Relaxed structures from a DFT study of an adatom of Na on free-standing monolayer 1T-HfS2

They can include metastable forms and reference structures, such as a clean host or a free molecule. Learned potentials proposed many of the starting structures, and made any amorphous part.

A slab (Hf36NaS72, charge +1), relaxed in r2SCAN+rVV10:
109
Lattice="21.7999 0 0 -10.8999 18.8793 0 0 0 19" pbc="T T F"
S 19.986 1.047 7.108
S 16.33 1.063 7.147
S 18.144 4.2 7.14
S 1.839 1.067 7.156
S 5.461 1.058 7.203
S 9.084 1.055 7.212
S 12.706 1.054 7.196
S 0.03 4.202 7.15
S 3.654 4.206 7.2
S 7.27 4.2 7.22
S 10.893 4.198 7.212
S 14.513 4.203 7.181
S -1.811 7.345 7.169
S 1.833 7.346 7.196
S 5.458 7.343 7.22
S 9.081 7.341 7.221
S 12.707 7.341 7.2
S 16.339 7.344 7.175
S -3.633 10.492 7.182
S 0.009 10.492 7.194
S 3.642 10.486 7.211
S 7.268 10.482 7.217
S 10.894 10.483 7.206
S 14.526 10.487 7.188
S -5.449 13.636 7.188
S -1.812 13.638 7.199
S 1.82 13.633 7.203
S 5.452 13.622 7.201
S 9.081 13.614 7.193
S 12.712 13.626 7.187
S -7.262 16.782 7.182
S -3.629 16.786 7.201
S 0 16.784 7.204
S 3.629 16.777 7.186
S 7.271 16.754 7.154
S 10.894 16.757 7.153
Hf -1.815 3.174 8.498
Hf -10.875 18.865 8.506
Hf 7.243 18.865 8.501
Hf 12.702 3.149 8.64
Hf 1.853 3.167 8.601
Hf 16.315 3.167 8.585
Hf -3.637 6.309 8.594
Hf 0.006 6.309 8.607
Hf 14.525 6.305 8.627
Hf -5.45 9.445 8.613
Hf -1.816 9.446 8.613
Hf 1.819 9.445 8.636
Hf 12.716 9.438 8.635
Hf -7.261 12.582 8.621
Hf -3.631 12.587 8.625
Hf -0.001 12.587 8.636
Hf 3.63 12.583 8.642
Hf 7.261 12.572 8.649
Hf 10.907 12.571 8.639
Hf -9.07 15.72 8.609
Hf -5.443 15.729 8.623
Hf -1.816 15.731 8.639
Hf 1.812 15.729 8.633
Hf 5.439 15.721 8.616
Hf 9.084 15.691 8.598
Hf -7.25 18.875 8.617
Hf -3.628 18.877 8.642
Hf -0.005 18.877 8.642
Hf 3.617 18.875 8.611
Hf 5.466 3.148 8.654
Hf 9.084 3.148 8.656
Hf 3.643 6.305 8.651
Hf 7.271 6.295 8.664
Hf 10.897 6.295 8.653
Hf 5.453 9.438 8.657
Hf 9.084 9.435 8.657
S -0.022 2.087 10.009
S 14.552 2.097 10.05
S 18.185 2.089 10.003
S -1.82 5.213 10.01
S 16.362 5.235 10.039
S -3.632 8.38 10.045
S -9.112 17.845 10.022
S 5.48 17.849 10.021
S 9.083 17.854 10.01
S 3.617 2.093 10.062
S 7.266 2.092 10.09
S 10.907 2.095 10.085
S 1.803 5.234 10.057
S 5.445 5.242 10.092
S 9.088 5.243 10.095
S 12.728 5.244 10.075
S -0.008 8.381 10.057
S 3.626 8.391 10.087
S 7.268 8.393 10.097
S 10.909 8.393 10.086
S 14.542 8.391 10.063
S -5.45 11.534 10.058
S -1.82 11.53 10.063
S 1.814 11.537 10.077
S 5.449 11.543 10.089
S 9.088 11.544 10.084
S 12.723 11.54 10.07
S -7.273 14.688 10.057
S -3.638 14.681 10.068
S 0.003 14.684 10.075
S 3.642 14.693 10.07
S 7.273 14.7 10.059
S 10.897 14.698 10.053
S -5.461 17.829 10.067
S -1.815 17.828 10.081
S 1.831 17.834 10.068
Na 19.975 1.053 11.892

A slab (Hf36NaS72, charge +1), relaxed in r2SCAN+rVV10:
109
Lattice="21.7999 0 0 -10.8999 18.8793 0 0 0 19" pbc="T T F"
S 1.853 1.069 7.08
S 19.946 1.07 7.081
S 0 4.194 7.136
S 10.901 16.74 7.084
S -7.268 16.783 7.14
S 7.269 16.783 7.143
S 5.476 1.068 7.165
S 9.092 1.067 7.207
S 12.711 1.067 7.209
S 16.324 1.07 7.17
S 3.665 4.206 7.161
S 7.285 4.203 7.219
S 10.901 4.203 7.242
S 14.516 4.205 7.223
S 18.135 4.207 7.165
S -1.828 7.339 7.16
S 1.829 7.34 7.159
S 5.471 7.339 7.199
S 9.093 7.337 7.237
S 12.709 7.337 7.24
S 16.33 7.338 7.203
S -3.646 10.481 7.17
S 0.001 10.486 7.154
S 3.648 10.483 7.17
S 7.28 10.475 7.201
S 10.901 10.471 7.218
S 14.521 10.474 7.202
S -5.458 13.628 7.162
S -1.818 13.639 7.155
S 1.822 13.639 7.157
S 5.459 13.629 7.165
S 9.09 13.605 7.166
S 12.712 13.605 7.166
S -3.629 16.794 7.164
S 0.002 16.798 7.176
S 3.632 16.795 7.168
Hf -0.001 0.001 8.367
Hf 3.665 0.008 8.547
Hf 18.134 0.01 8.55
Hf 1.84 3.171 8.543
Hf 19.959 3.172 8.546
Hf 12.726 15.7 8.55
Hf 7.281 -0.001 8.618
Hf 10.9 0 8.637
Hf 14.519 0 8.624
Hf 5.467 3.156 8.63
Hf 16.332 3.157 8.635
Hf -3.639 6.306 8.616
Hf 0.001 6.305 8.578
Hf 3.64 6.306 8.612
Hf -5.449 9.44 8.63
Hf -1.815 9.444 8.591
Hf 1.818 9.445 8.59
Hf 5.451 9.439 8.628
Hf -7.257 12.575 8.616
Hf -3.627 12.585 8.591
Hf 0.002 12.587 8.586
Hf 3.631 12.585 8.594
Hf 7.26 12.575 8.617
Hf 10.901 12.565 8.633
Hf -5.439 15.727 8.581
Hf -1.812 15.731 8.595
Hf 1.815 15.731 8.598
Hf 5.442 15.729 8.586
Hf 9.076 15.7 8.551
Hf 9.089 3.149 8.67
Hf 12.711 3.15 8.673
Hf 7.272 6.296 8.664
Hf 10.9 6.293 8.69
Hf 14.528 6.297 8.67
Hf 9.083 9.433 8.665
Hf 12.718 9.434 8.667
S 0.001 2.053 9.96
S 3.605 2.084 10.015
S 18.196 2.083 10.018
S -1.804 5.224 10.019
S 1.806 5.225 10.017
S 0.001 8.384 10.024
S 3.62 8.392 10.048
S -1.813 11.539 10.026
S 1.814 11.538 10.028
S -7.277 14.704 10.021
S -3.639 14.687 10.027
S 0 14.68 10.03
S 3.641 14.687 10.031
S 7.281 14.703 10.023
S 10.901 14.716 10.019
S -5.475 17.831 10.021
S 5.476 17.832 10.026
S -9.124 17.856 9.964
S 9.125 17.856 9.964
S 7.251 2.085 10.076
S 10.9 2.083 10.099
S 14.548 2.086 10.081
S 5.432 5.24 10.072
S 9.075 5.241 10.113
S 12.724 5.242 10.116
S 16.37 5.241 10.077
S -3.618 8.393 10.051
S 7.254 8.398 10.091
S 10.9 8.401 10.112
S 14.547 8.4 10.094
S -5.441 11.55 10.051
S 5.443 11.548 10.051
S 9.08 11.555 10.075
S 12.722 11.557 10.075
S -1.824 17.817 10.056
S 1.823 17.818 10.058
Na 0 0.006 11.92

A slab (Hf36NaS72, net moment 1 μB), relaxed in r2SCAN+rVV10:
109
Lattice="21.7999 0 0 -10.8999 18.8793 0 0 0 19" pbc="T T F"
S 19.982 1.048 7.146
S 1.84 1.067 7.187
S 5.459 1.061 7.234
S 9.082 1.059 7.242
S 12.705 1.059 7.228
S 16.331 1.065 7.181
S 0.027 4.21 7.187
S 3.655 4.21 7.225
S 10.894 4.204 7.249
S 14.51 4.21 7.226
S 18.143 4.205 7.173
S -1.815 7.347 7.215
S 1.831 7.347 7.237
S 16.336 7.347 7.23
S -3.637 10.49 7.231
S 0.005 10.488 7.229
S 14.524 10.486 7.237
S -5.452 13.633 7.231
S -1.817 13.635 7.234
S 1.82 13.631 7.233
S 5.453 13.62 7.236
S 9.083 13.609 7.231
S 12.711 13.622 7.234
S -7.263 16.781 7.219
S -3.632 16.786 7.227
S -0.003 16.785 7.231
S 3.63 16.779 7.208
S 7.269 16.755 7.186
S 10.895 16.756 7.178
S 7.271 4.205 7.26
S 5.46 7.344 7.262
S 9.082 7.343 7.271
S 12.707 7.343 7.254
S 3.642 10.484 7.25
S 7.269 10.48 7.256
S 10.894 10.481 7.259
Hf -1.815 3.175 8.538
Hf -10.876 18.865 8.54
Hf 7.242 18.866 8.542
Hf 1.854 3.168 8.632
Hf 16.315 3.167 8.624
Hf -3.638 6.306 8.644
Hf 0.005 6.308 8.65
Hf -9.075 15.723 8.649
Hf 5.44 15.723 8.648
Hf 9.082 15.69 8.63
Hf 3.616 18.877 8.643
Hf 7.27 -0.001 8.673
Hf 10.894 -0.001 8.669
Hf 5.465 3.148 8.689
Hf 9.084 3.149 8.694
Hf 12.704 3.148 8.682
Hf 3.642 6.304 8.691
Hf 7.271 6.295 8.709
Hf 10.898 6.295 8.705
Hf 14.526 6.305 8.682
Hf -5.451 9.445 8.67
Hf -1.818 9.446 8.662
Hf 1.818 9.445 8.678
Hf 5.452 9.439 8.702
Hf 9.085 9.436 8.709
Hf 12.716 9.439 8.693
Hf -7.263 12.584 8.673
Hf -3.633 12.588 8.669
Hf -0.001 12.587 8.67
Hf 3.63 12.584 8.677
Hf 7.261 12.574 8.689
Hf 10.907 12.573 8.689
Hf -5.446 15.73 8.662
Hf -1.818 15.733 8.668
Hf 1.812 15.731 8.66
Hf -7.253 18.876 8.651
S 18.181 2.091 10.041
S 9.084 17.849 10.044
S -0.017 2.089 10.05
S 3.617 2.093 10.096
S 7.264 2.091 10.131
S 10.906 2.089 10.121
S 14.552 2.095 10.097
S -1.818 5.212 10.057
S 1.804 5.232 10.097
S 5.444 5.24 10.133
S 9.086 5.239 10.143
S 12.727 5.239 10.126
S 16.362 5.231 10.091
S -3.629 8.38 10.104
S -0.006 8.381 10.103
S 3.625 8.391 10.136
S 7.265 8.393 10.145
S 10.907 8.392 10.147
S 14.543 8.39 10.122
S -5.446 11.539 10.109
S -1.818 11.535 10.107
S 1.814 11.54 10.114
S 5.446 11.546 10.13
S 9.085 11.547 10.132
S 12.722 11.544 10.126
S -7.273 14.694 10.107
S -3.635 14.685 10.105
S 0.004 14.687 10.11
S 3.64 14.694 10.101
S 7.273 14.703 10.103
S 10.896 14.701 10.095
S -9.111 17.847 10.059
S -5.46 17.831 10.103
S -1.814 17.828 10.11
S 1.828 17.833 10.099
S 5.478 17.848 10.057
Na 19.977 1.051 11.854

A slab (Hf36NaS72, net moment 1 μB), relaxed in r2SCAN+rVV10:
109
Lattice="21.7999 0 0 -10.8999 18.8793 0 0 0 19" pbc="T T F"
S 1.857 1.071 7.118
S 19.946 1.071 7.117
S 10.902 16.741 7.109
S 5.473 1.066 7.196
S 9.089 1.058 7.227
S 12.71 1.059 7.226
S 16.328 1.067 7.192
S 0.001 4.203 7.178
S 3.659 4.209 7.187
S 7.278 4.203 7.233
S 10.9 4.201 7.238
S 14.522 4.205 7.232
S 18.142 4.211 7.186
S -1.823 7.347 7.208
S 1.824 7.346 7.206
S 5.461 7.343 7.226
S 9.088 7.34 7.243
S 12.714 7.341 7.244
S 16.34 7.345 7.229
S -3.638 10.488 7.223
S 0 10.49 7.21
S 3.639 10.487 7.219
S 7.272 10.48 7.221
S 10.902 10.477 7.234
S 14.53 10.481 7.225
S -5.45 13.629 7.212
S -1.818 13.637 7.217
S 1.816 13.637 7.213
S 5.451 13.628 7.205
S 9.088 13.607 7.193
S 12.716 13.607 7.197
S -7.261 16.782 7.183
S -3.628 16.787 7.205
S -0.001 16.789 7.221
S 3.628 16.788 7.2
S 7.265 16.783 7.177
Hf 0.001 0.001 8.404
Hf 3.667 0.009 8.589
Hf 14.521 0.002 8.65
Hf 18.134 0.01 8.587
Hf 1.843 3.171 8.584
Hf 19.962 3.171 8.583
Hf 0 6.303 8.627
Hf 1.817 9.443 8.649
Hf 3.631 12.586 8.648
Hf 7.26 12.576 8.649
Hf -5.441 15.729 8.633
Hf 1.815 15.733 8.65
Hf 5.442 15.73 8.624
Hf 9.074 15.701 8.582
Hf 12.724 15.702 8.585
Hf 7.28 0 8.653
Hf 10.9 0.001 8.664
Hf 9.089 3.149 8.678
Hf 12.713 3.149 8.677
Hf 5.467 3.155 8.658
Hf 16.335 3.156 8.654
Hf -3.639 6.303 8.652
Hf 3.64 6.303 8.651
Hf 7.272 6.295 8.676
Hf 10.901 6.292 8.688
Hf 14.53 6.295 8.677
Hf -5.449 9.439 8.667
Hf -1.816 9.443 8.652
Hf 5.451 9.439 8.662
Hf 9.084 9.434 8.677
Hf 12.718 9.434 8.679
Hf -7.258 12.577 8.656
Hf -3.628 12.586 8.654
Hf 0.001 12.587 8.651
Hf 10.901 12.567 8.658
Hf -1.813 15.733 8.653
S 0 2.053 10.005
S 18.19 2.085 10.049
S -9.121 17.852 10.002
S 9.121 17.851 9.999
S 3.611 2.085 10.052
S 7.258 2.092 10.108
S 10.901 2.091 10.111
S 14.544 2.091 10.105
S -1.808 5.221 10.062
S 1.81 5.222 10.063
S 5.442 5.24 10.101
S 9.08 5.242 10.121
S 12.721 5.241 10.12
S 16.36 5.238 10.101
S -3.626 8.386 10.102
S 0.002 8.379 10.082
S 3.629 8.387 10.099
S 7.262 8.394 10.111
S 10.9 8.395 10.126
S 14.539 8.392 10.113
S -5.448 11.544 10.099
S -1.815 11.537 10.093
S 1.819 11.537 10.089
S 5.45 11.545 10.093
S 9.082 11.548 10.1
S 12.717 11.548 10.103
S -7.284 14.701 10.072
S -3.641 14.689 10.085
S 0.002 14.684 10.095
S 3.645 14.689 10.079
S 7.284 14.702 10.066
S 10.899 14.71 10.05
S -5.472 17.836 10.068
S -1.82 17.828 10.098
S 1.824 17.827 10.095
S 5.474 17.834 10.062
Na 21.795 0.001 11.891

A slab (Hf36NaS72, net moment 1 μB), relaxed in r2SCAN+rVV10:
109
Lattice="21.7999 0 0 -10.8999 18.8793 0 0 0 19" pbc="T T F"
S 1.853 1.074 7.122
S 19.95 1.069 7.108
S 10.898 16.739 7.122
S 5.474 1.066 7.192
S 9.089 1.06 7.234
S 12.71 1.059 7.224
S 16.325 1.067 7.196
S 0.002 4.197 7.179
S 3.66 4.209 7.202
S 7.279 4.202 7.239
S 14.522 4.202 7.235
S 18.139 4.208 7.198
S -1.824 7.345 7.209
S 1.825 7.343 7.206
S 5.462 7.342 7.234
S 9.088 7.339 7.246
S 12.712 7.34 7.25
S 16.338 7.343 7.224
S -3.639 10.485 7.22
S 0 10.488 7.216
S 3.64 10.484 7.221
S 7.273 10.478 7.233
S 10.901 10.474 7.237
S 14.527 10.478 7.233
S -5.452 13.628 7.21
S -1.817 13.635 7.21
S 1.817 13.635 7.215
S 5.453 13.627 7.204
S 9.085 13.606 7.199
S 12.715 13.607 7.191
S -7.263 16.78 7.181
S -3.628 16.788 7.211
S 0 16.789 7.219
S 3.628 16.787 7.208
S 7.267 16.779 7.177
S 10.899 4.201 7.251
Hf 0.002 0 8.408
Hf 3.668 0.008 8.588
Hf 18.137 0.01 8.583
Hf 1.843 3.169 8.591
Hf 19.961 3.169 8.584
Hf 0 6.301 8.631
Hf 3.632 12.586 8.649
Hf -5.441 15.727 8.632
Hf 1.814 15.731 8.649
Hf 5.444 15.73 8.627
Hf 9.076 15.7 8.589
Hf 12.726 15.7 8.589
Hf 7.28 -0.001 8.657
Hf 10.901 0 8.667
Hf 14.522 0 8.652
Hf 9.09 3.149 8.685
Hf 12.713 3.149 8.683
Hf 5.468 3.154 8.663
Hf 16.335 3.157 8.658
Hf -3.638 6.305 8.653
Hf 3.64 6.305 8.658
Hf 7.272 6.296 8.686
Hf 10.902 6.293 8.695
Hf 14.53 6.297 8.683
Hf -5.449 9.44 8.667
Hf -1.816 9.443 8.651
Hf 1.816 9.442 8.651
Hf 5.451 9.44 8.669
Hf 9.085 9.435 8.685
Hf 12.719 9.434 8.683
Hf -7.259 12.576 8.656
Hf -3.63 12.584 8.651
Hf 0 12.587 8.652
Hf 7.262 12.575 8.655
Hf 10.903 12.568 8.66
Hf -1.814 15.731 8.651
S 0 2.055 10.002
S -9.121 17.853 10.01
S 9.121 17.853 10.001
S 3.611 2.084 10.058
S 7.259 2.091 10.106
S 10.902 2.09 10.119
S 14.546 2.09 10.102
S 18.191 2.084 10.054
S -1.808 5.22 10.07
S 1.81 5.222 10.067
S 5.44 5.238 10.113
S 9.082 5.242 10.128
S 12.723 5.242 10.132
S 16.364 5.239 10.103
S -3.624 8.388 10.096
S 0.001 8.38 10.085
S 3.628 8.389 10.098
S 7.262 8.395 10.119
S 10.902 8.396 10.126
S 14.541 8.395 10.119
S -5.448 11.545 10.105
S -1.815 11.537 10.09
S 1.818 11.538 10.094
S 5.45 11.545 10.097
S 12.72 11.549 10.105
S 9.084 11.55 10.111
S -7.28 14.702 10.066
S -3.641 14.69 10.086
S 0.003 14.684 10.089
S 3.644 14.69 10.082
S 7.283 14.702 10.064
S 10.902 14.711 10.057
S -5.472 17.835 10.066
S -1.821 17.826 10.104
S 1.825 17.825 10.095
S 5.476 17.836 10.068
Na -0.002 -0.001 11.892

A slab (Hf36NaS72, net moment 1 μB), relaxed in r2SCAN+rVV10:
109
Lattice="21.7999 0 0 -10.8999 18.8793 0 0 0 19" pbc="T T F"
S 19.981 1.048 7.148
S 1.838 1.064 7.179
S 5.458 1.057 7.221
S 9.084 1.055 7.227
S 12.708 1.056 7.22
S 16.333 1.063 7.178
S 0.023 4.206 7.182
S 3.653 4.207 7.21
S 7.271 4.202 7.238
S 10.896 4.2 7.23
S 14.512 4.208 7.215
S 18.145 4.203 7.171
S -1.816 7.344 7.205
S 1.827 7.345 7.221
S 5.457 7.343 7.237
S 9.083 7.342 7.245
S 12.71 7.343 7.233
S 16.338 7.345 7.218
S -3.636 10.489 7.218
S 0.003 10.489 7.215
S 3.639 10.486 7.23
S 7.269 10.482 7.233
S 10.897 10.483 7.237
S 14.527 10.485 7.22
S -5.451 13.632 7.217
S -1.817 13.636 7.221
S 1.818 13.632 7.22
S 5.452 13.624 7.222
S 9.083 13.612 7.214
S 12.712 13.624 7.22
S -7.265 16.781 7.209
S -3.632 16.784 7.214
S -0.002 16.784 7.221
S 3.631 16.78 7.203
S 7.269 16.758 7.183
S 10.895 16.758 7.172
Hf -1.816 3.175 8.541
Hf -10.875 18.864 8.539
Hf 7.244 18.865 8.544
Hf 14.519 -0.002 8.64
Hf 1.855 3.168 8.621
Hf 16.315 3.168 8.618
Hf -3.638 6.307 8.637
Hf 0.005 6.308 8.64
Hf -1.817 9.444 8.649
Hf -9.072 15.721 8.638
Hf -5.444 15.729 8.65
Hf 5.441 15.722 8.642
Hf 9.086 15.689 8.621
Hf -7.252 18.876 8.642
Hf 10.895 -0.001 8.66
Hf 5.466 3.147 8.67
Hf 9.085 3.148 8.675
Hf 12.704 3.148 8.669
Hf 3.642 6.304 8.671
Hf 7.271 6.294 8.682
Hf 10.899 6.295 8.681
Hf 14.526 6.304 8.668
Hf -5.45 9.444 8.657
Hf 1.818 9.444 8.659
Hf 5.452 9.438 8.676
Hf 9.085 9.436 8.682
Hf 12.717 9.438 8.673
Hf -7.262 12.583 8.658
Hf -3.632 12.587 8.656
Hf -0.001 12.587 8.657
Hf 3.63 12.584 8.66
Hf 7.261 12.573 8.671
Hf 10.908 12.572 8.67
Hf -1.816 15.732 8.658
Hf 1.813 15.731 8.651
Hf -3.629 18.877 8.659
S -0.011 2.09 10.046
S 18.178 2.092 10.04
S 9.086 17.844 10.043
S 3.622 2.094 10.083
S 7.266 2.092 10.114
S 10.904 2.091 10.107
S 14.55 2.096 10.089
S -1.816 5.214 10.052
S 1.808 5.233 10.086
S 5.447 5.241 10.11
S 9.085 5.241 10.12
S 12.724 5.241 10.109
S 16.36 5.233 10.084
S -3.629 8.382 10.094
S -0.003 8.382 10.089
S 3.628 8.391 10.114
S 7.266 8.392 10.118
S 10.905 8.392 10.123
S 14.542 8.391 10.106
S -5.446 11.538 10.095
S -1.817 11.534 10.095
S 1.816 11.538 10.098
S 5.447 11.542 10.11
S 9.086 11.543 10.11
S 12.722 11.543 10.109
S -7.271 14.691 10.095
S -3.635 14.684 10.093
S 0.003 14.685 10.1
S 3.639 14.69 10.091
S 7.274 14.697 10.091
S 10.897 14.697 10.083
S -9.107 17.844 10.052
S -5.457 17.83 10.092
S -1.814 17.828 10.098
S 1.827 17.832 10.092
S 5.478 17.846 10.054
Na 19.983 1.05 11.852

A slab (Hf36NaS72, charge +1), relaxed in HSE06:
109
Lattice="21.8967 0 0 -10.9484 18.9631 0 0 0 19" pbc="T T F"
S 20.071 1.054 7.108
S 1.844 1.075 7.155
S 5.481 1.067 7.197
S 9.123 1.066 7.205
S 12.765 1.067 7.196
S 16.403 1.076 7.155
S 0.028 4.221 7.155
S 3.667 4.225 7.202
S 7.302 4.222 7.224
S 10.944 4.222 7.224
S 14.578 4.226 7.202
S 18.218 4.221 7.155
S -1.825 7.375 7.178
S 1.839 7.375 7.197
S 5.482 7.374 7.224
S 9.123 7.375 7.236
S 12.764 7.375 7.225
S 16.407 7.376 7.198
S -3.656 10.533 7.189
S 0.004 10.533 7.188
S 3.659 10.53 7.205
S 7.303 10.528 7.223
S 10.944 10.528 7.225
S 14.587 10.53 7.208
S -5.479 13.692 7.189
S -1.826 13.696 7.186
S 1.828 13.693 7.187
S 5.481 13.683 7.196
S 9.124 13.673 7.201
S 12.766 13.682 7.197
S 7.306 16.829 7.155
S 10.939 16.828 7.154
S -7.299 16.857 7.179
S -3.65 16.862 7.188
S -0.002 16.862 7.188
S 3.649 16.857 7.178
Hf -1.825 3.189 8.499
Hf -10.925 18.948 8.497
Hf 7.274 18.949 8.5
Hf 7.303 -0.001 8.627
Hf 10.942 -0.001 8.627
Hf 1.861 3.182 8.602
Hf 5.49 3.163 8.65
Hf 12.757 3.163 8.649
Hf 16.385 3.182 8.602
Hf -3.655 6.338 8.607
Hf 0.004 6.338 8.608
Hf -5.476 9.487 8.63
Hf -1.825 9.489 8.612
Hf 1.825 9.488 8.627
Hf -7.295 12.638 8.629
Hf -3.648 12.643 8.619
Hf -0.002 12.643 8.617
Hf 3.645 12.639 8.627
Hf 7.291 12.627 8.649
Hf -9.112 15.79 8.607
Hf -5.468 15.799 8.613
Hf -1.825 15.801 8.617
Hf 1.818 15.799 8.611
Hf 5.461 15.791 8.608
Hf 9.123 15.759 8.6
Hf -7.283 18.959 8.608
Hf 3.631 18.96 8.607
Hf 9.123 3.163 8.655
Hf 3.658 6.334 8.65
Hf 7.302 6.324 8.669
Hf 10.944 6.324 8.669
Hf 14.588 6.334 8.65
Hf 5.475 9.481 8.654
Hf 9.123 9.478 8.669
Hf 12.771 9.48 8.656
Hf 10.955 12.627 8.65
S -0.024 2.093 10.004
S 18.271 2.094 10.005
S -1.825 5.234 10.012
S -9.154 17.926 10.011
S 5.502 17.927 10.012
S 9.123 17.936 10.004
S 3.633 2.101 10.054
S 7.295 2.097 10.079
S 10.95 2.097 10.079
S 14.613 2.101 10.054
S 1.81 5.258 10.054
S 5.466 5.264 10.088
S 9.123 5.262 10.098
S 12.78 5.263 10.089
S 16.436 5.258 10.054
S -3.643 8.42 10.052
S -0.006 8.421 10.051
S 3.639 8.431 10.079
S 7.293 8.431 10.098
S 10.952 8.431 10.099
S 14.607 8.431 10.081
S -5.47 11.592 10.061
S -1.825 11.587 10.051
S 1.82 11.592 10.059
S 5.466 11.596 10.079
S 9.123 11.598 10.088
S 12.779 11.597 10.081
S -7.303 14.759 10.052
S -3.652 14.751 10.051
S 0.001 14.751 10.05
S 3.652 14.759 10.051
S 7.301 14.767 10.053
S 10.945 14.767 10.053
S -5.484 17.909 10.051
S -1.825 17.905 10.059
S 1.834 17.909 10.051
Na 20.078 1.053 11.892

A slab (Hf36NaS72, charge +1), relaxed in HSE06:
109
Lattice="21.8967 0 0 -10.9484 18.9631 0 0 0 19" pbc="T T F"
S 1.863 1.076 7.084
S 20.034 1.076 7.084
S 0 4.213 7.147
S 10.948 16.813 7.083
S -7.3 16.857 7.146
S 7.3 16.857 7.146
S 5.496 1.07 7.162
S 9.128 1.064 7.191
S 12.768 1.064 7.191
S 16.401 1.07 7.162
S 3.674 4.225 7.163
S 7.309 4.221 7.198
S 10.948 4.22 7.209
S 14.587 4.221 7.198
S 18.223 4.225 7.163
S -1.832 7.375 7.17
S 1.832 7.375 7.17
S 5.485 7.374 7.191
S 9.128 7.372 7.209
S 12.769 7.372 7.209
S 16.412 7.374 7.192
S -3.656 10.532 7.179
S 0 10.534 7.173
S 3.656 10.532 7.179
S 7.305 10.526 7.191
S 10.948 10.523 7.198
S 14.592 10.526 7.191
S -5.478 13.689 7.17
S -1.825 13.696 7.172
S 1.825 13.696 7.172
S 5.478 13.689 7.169
S 9.127 13.669 7.161
S 12.77 13.669 7.162
S -3.645 16.863 7.17
S 0 16.864 7.179
S 3.645 16.863 7.169
Hf 0 0 8.363
Hf 3.683 0.009 8.549
Hf 18.214 0.01 8.549
Hf 1.849 3.185 8.55
Hf 20.047 3.185 8.55
Hf 9.115 15.769 8.548
Hf 12.782 15.769 8.548
Hf 7.314 0 8.611
Hf 10.948 0.001 8.621
Hf 14.583 0 8.611
Hf 5.492 3.171 8.618
Hf 9.129 3.164 8.639
Hf 12.767 3.164 8.639
Hf 16.404 3.171 8.618
Hf -3.656 6.334 8.612
Hf 0 6.332 8.587
Hf 3.656 6.334 8.612
Hf 7.304 6.325 8.639
Hf 10.948 6.321 8.649
Hf 14.592 6.325 8.639
Hf -5.474 9.482 8.621
Hf -1.824 9.486 8.604
Hf 1.824 9.486 8.604
Hf 5.474 9.482 8.621
Hf 9.123 9.476 8.639
Hf 12.773 9.475 8.639
Hf -7.291 12.63 8.611
Hf -3.645 12.641 8.603
Hf 0 12.642 8.604
Hf 3.646 12.641 8.603
Hf 7.291 12.63 8.61
Hf 10.948 12.621 8.617
Hf -5.465 15.797 8.586
Hf -1.821 15.8 8.603
Hf 1.821 15.8 8.603
Hf 5.465 15.798 8.586
S 0 2.056 9.959
S 3.627 2.094 10.01
S 18.27 2.094 10.01
S -1.817 5.247 10.019
S 1.817 5.247 10.019
S -3.643 8.427 10.048
S 0 8.419 10.033
S 3.643 8.427 10.048
S -5.472 11.596 10.047
S -1.825 11.589 10.039
S 1.825 11.589 10.038
S 5.472 11.596 10.047
S 0 14.749 10.038
S -7.314 14.766 10.018
S -3.658 14.754 10.033
S 3.658 14.755 10.033
S 7.314 14.767 10.017
S 10.948 14.776 10.009
S -9.168 17.935 9.958
S -5.496 17.914 10.018
S -1.83 17.905 10.047
S 1.83 17.905 10.047
S 5.496 17.914 10.018
S 9.167 17.935 9.958
S 7.29 2.101 10.056
S 10.948 2.1 10.067
S 14.607 2.1 10.056
S 5.464 5.264 10.056
S 9.12 5.266 10.076
S 12.777 5.266 10.077
S 16.433 5.264 10.057
S 7.293 8.432 10.068
S 10.948 8.433 10.076
S 14.604 8.432 10.068
S 9.122 11.6 10.056
S 12.774 11.6 10.056
Na 0.002 0.001 11.917
